Relaxed surfaces of Sc2GaAs (Cmcm)

Miller indices refer to the conventional cell with roughly a = 3.9 Å, b = 21.6 Å, c = 3.9 Å. A slab's termination, or an adsorbate's site, needn't be the most stable one. Unless it was free, the lattice is the bulk crystal's, which may come from another functional.

A (010) slab with O added as an adsorbate (4 As, 4 Ga, 1 O and 8 Sc atoms), relaxed in r2SCAN with the first 8 atoms held:
17
Lattice="3.8832 3.9571 0 -3.8832 3.9571 0 0 0 22.8719" pbc="T T F"
As -2.912 3.957 6.13
As 0.971 3.957 6.13
Sc -0.971 1.979 6.436
Sc -0.971 5.936 6.436
Sc -2.912 3.957 8.814
Sc 0.971 3.957 8.814
Ga -0.971 1.979 9.37
Ga -0.971 5.936 9.37
Ga 0.929 1.984 11.009
Ga 1.012 5.941 11.009
Sc 2.912 3.938 11.558
Sc -0.971 3.986 11.553
Sc 0.667 1.935 14.001
Sc 1.275 5.892 14.001
As 2.912 3.592 14.168
As -0.971 4.413 14.331
O -0.971 2.586 14.966

A (010) slab with O added as an adsorbate (4 As, 4 Ga, 1 O and 8 Sc atoms), relaxed in r2SCAN with the first 8 atoms held:
17
Lattice="3.8832 3.9571 0 -3.8832 3.9571 0 0 0 22.8719" pbc="T T F"
As -2.912 3.957 6.13
As 0.971 3.957 6.13
Sc -0.971 1.979 6.436
Sc -0.971 5.936 6.436
Sc -2.912 3.957 8.814
Sc 0.971 3.957 8.814
Ga -0.971 1.979 9.37
Ga -0.971 5.936 9.37
Ga 0.971 2.047 11.005
Ga 0.971 5.863 11.006
Sc -1.077 3.955 11.579
Sc 3.018 3.955 11.579
Sc 0.971 2.331 14.014
Sc 0.971 5.544 14.015
As -1.584 3.937 14.268
As 3.526 3.937 14.268
O 0.971 3.936 15.037

A (010) slab (4 As, 4 Ga and 8 Sc atoms), relaxed in r2SCAN with the first 8 atoms held:
16
Lattice="3.8832 3.9571 0 -3.8832 3.9571 0 0 0 22.8719" pbc="T T F"
As -2.912 3.957 6.13
As 0.971 3.957 6.13
Sc -0.971 1.979 6.436
Sc -0.971 5.936 6.436
Sc -2.912 3.957 8.814
Sc 0.971 3.957 8.814
Ga -0.971 1.979 9.37
Ga -0.971 5.936 9.37
Ga 0.971 1.979 11.003
Ga 0.971 5.936 11.003
Sc -0.971 3.958 11.562
Sc 2.912 3.958 11.561
Sc 0.971 1.979 13.939
Sc 0.971 5.936 13.939
As -0.971 3.958 14.244
As 2.912 3.959 14.242
